Relaxed structures: R-3m Sr2NBr(10-14) on F-43m ZnSe(110)

2 cells of Sr2NBr(10-14) on 3 of ZnSe(110), with [1-210] along [1-10]; the film is strained by +1.7% and −1.3% in the plane and +0.1% along its normal. The learned potential PET-MAD placed the film on the substrate, for up to three pairs of terminations. DFT then relaxed up to 6 Å on each side of the interface, with the rest of the substrate held and the rest of the film rigid, and the same atoms of each slab alone.

The interface (14 Br, 14 N, 30 Se, 28 Sr and 30 Zn atoms), relaxed in r2SCAN+rVV10:
116
Lattice="3.9914 0 0 0 16.9341 0 0 0 51.84" pbc="T T F"
Se 3.988 4.356 6.72
Se 3.988 10.001 6.72
Se 3.988 15.646 6.72
Zn 1.991 3.236 7.352
Zn 1.991 8.88 7.352
Zn 1.991 14.525 7.352
Zn 0.001 5.633 8.789
Zn 0.001 11.277 8.789
Zn 0.001 16.922 8.789
Se 1.995 1.408 8.89
Se 1.995 7.052 8.89
Se 1.995 12.697 8.89
Se 0.001 4.252 10.845
Se 0.001 9.897 10.845
Se 0.001 15.541 10.845
Zn 1.997 2.833 10.888
Zn 1.997 8.478 10.888
Zn 1.997 14.122 10.888
Zn 0 0 12.858
Se 1.996 1.411 12.858
Zn 0 5.645 12.858
Se 1.996 7.056 12.858
Zn 0 11.289 12.858
Se 1.996 12.701 12.858
Zn 1.996 2.822 14.854
Se 0 4.234 14.854
Zn 1.996 8.467 14.854
Se 0 9.878 14.854
Zn 1.996 14.112 14.854
Se 0 15.523 14.854
Zn 0 0 16.849
Se 1.996 1.411 16.849
Zn 0 5.645 16.849
Se 1.996 7.056 16.849
Zn 0 11.289 16.849
Se 1.996 12.701 16.849
Zn 1.996 2.822 18.845
Se 0 4.234 18.845
Zn 1.996 8.467 18.845
Se 0 9.878 18.845
Zn 1.996 14.112 18.845
Se 0 15.523 18.845
Se 1.996 1.302 20.748
Zn 0.001 5.752 20.701
Se 1.997 7.124 20.859
Zn 0.001 11.297 20.927
Se 1.997 12.7 20.858
Zn 0 16.763 20.975
Zn 1.998 2.811 22.561
Se 0.002 4.207 22.617
Zn 1.998 8.658 22.783
Zn 1.996 14.228 22.813
Se 0 15.591 23.049
Se 0.002 9.975 23.078
Zn 0.002 6.011 24.095
Se 1.995 1.753 24.751
Se 1.998 7.05 24.786
Se 1.994 12.709 24.833
Zn 3.99 11.499 25.518
Zn 3.99 2.395 25.91
Sr 1.995 9.248 27.021
Sr 1.995 0.624 27.528
N 3.99 10.865 27.458
Br 3.99 15.179 27.645
N 3.99 2.402 27.822
Br 3.99 6.671 27.785
Sr 1.994 12.707 27.779
Sr 1.994 4.227 27.902
Sr 3.99 10.962 30.108
Sr 3.99 2.555 30.313
Br 1.994 8.51 30.433
N 1.994 4.234 30.492
N 1.993 12.672 30.452
Br 1.994 0.015 30.553
Sr 3.989 14.374 30.735
Sr 3.989 5.987 30.774
Sr 1.994 4.288 33.105
Sr 1.994 12.755 33.105
Br 3.988 1.76 33.367
N 3.989 5.992 33.367
Br 3.988 10.227 33.367
N 3.989 14.46 33.367
Sr 1.992 7.696 33.626
Sr 1.992 16.163 33.626
Sr 3.99 6.059 35.993
Sr 3.99 14.526 35.993
Br 1.993 3.531 36.256
N 1.993 7.764 36.256
Br 1.993 11.998 36.256
N 1.993 16.231 36.256
Sr 3.988 1.001 36.514
Sr 3.988 9.468 36.514
Sr 1.994 7.831 38.882
Sr 1.994 16.298 38.882
N 3.989 1.068 39.145
Br 3.988 5.303 39.144
N 3.989 9.535 39.145
Br 3.988 13.77 39.144
Sr 1.992 2.772 39.403
Sr 1.992 11.239 39.403
Sr 3.99 1.14 41.796
Sr 3.99 9.607 41.796
N 1.988 2.828 42.021
Br 1.988 7.108 42.03
N 1.988 11.296 42.021
Br 1.988 15.575 42.03
Sr 3.979 4.568 42.216
Sr 3.979 13.035 42.216
Sr 1.986 2.983 44.633
Sr 1.986 11.45 44.633
N 3.981 4.758 44.683
N 3.981 13.225 44.683
Br 3.981 0.453 45.118
Sr 1.987 6.283 45.09
Br 3.981 8.92 45.118
Sr 1.987 14.75 45.09

The strained slab of R-3m Sr2NBr(10-14) alone (14 Br, 14 N and 28 Sr atoms), relaxed in r2SCAN+rVV10:
56
Lattice="3.9914 0 0 0 16.9341 0 0 0 32" pbc="T T F"
Br 3.988 6.636 7.123
Br 3.988 15.103 7.123
Sr 1.994 0.8 7.187
Sr 1.994 9.267 7.187
N 3.989 2.337 7.596
Sr 1.993 4.103 7.638
N 3.989 10.804 7.596
Sr 1.993 12.57 7.638
Sr 3.989 2.512 10.049
Sr 3.989 10.979 10.049
N 1.993 4.261 10.231
Br 1.993 8.44 10.211
N 1.993 12.728 10.231
Br 1.993 16.907 10.211
Sr 3.989 5.945 10.463
Sr 3.989 14.412 10.463
Sr 1.993 4.305 12.85
Sr 1.993 12.772 12.85
Br 3.988 1.777 13.112
N 3.988 6.01 13.112
Br 3.988 10.244 13.112
N 3.988 14.477 13.112
Sr 1.992 7.714 13.37
Sr 1.992 16.181 13.37
Sr 3.989 6.077 15.738
Sr 3.989 14.544 15.738
Br 1.992 3.549 16
N 1.993 7.781 16.001
Br 1.992 12.016 16
N 1.993 16.248 16.001
Sr 3.988 1.018 16.259
Sr 3.988 9.485 16.259
Sr 1.993 7.848 18.627
Sr 1.993 16.315 18.627
N 3.988 1.086 18.889
Br 3.988 5.32 18.889
N 3.988 9.553 18.889
Br 3.988 13.787 18.889
Sr 1.992 2.79 19.148
Sr 1.992 11.257 19.148
Sr 3.99 1.158 21.541
Sr 3.99 9.625 21.541
N 1.987 2.846 21.766
Br 1.987 7.125 21.775
N 1.987 11.313 21.766
Br 1.987 15.592 21.775
Sr 3.978 4.586 21.961
Sr 3.978 13.053 21.961
Sr 1.985 3 24.377
N 3.98 4.775 24.428
Sr 1.985 11.467 24.377
N 3.98 13.242 24.428
Sr 1.986 6.3 24.835
Sr 1.986 14.767 24.835
Br 3.981 0.47 24.863
Br 3.981 8.938 24.863
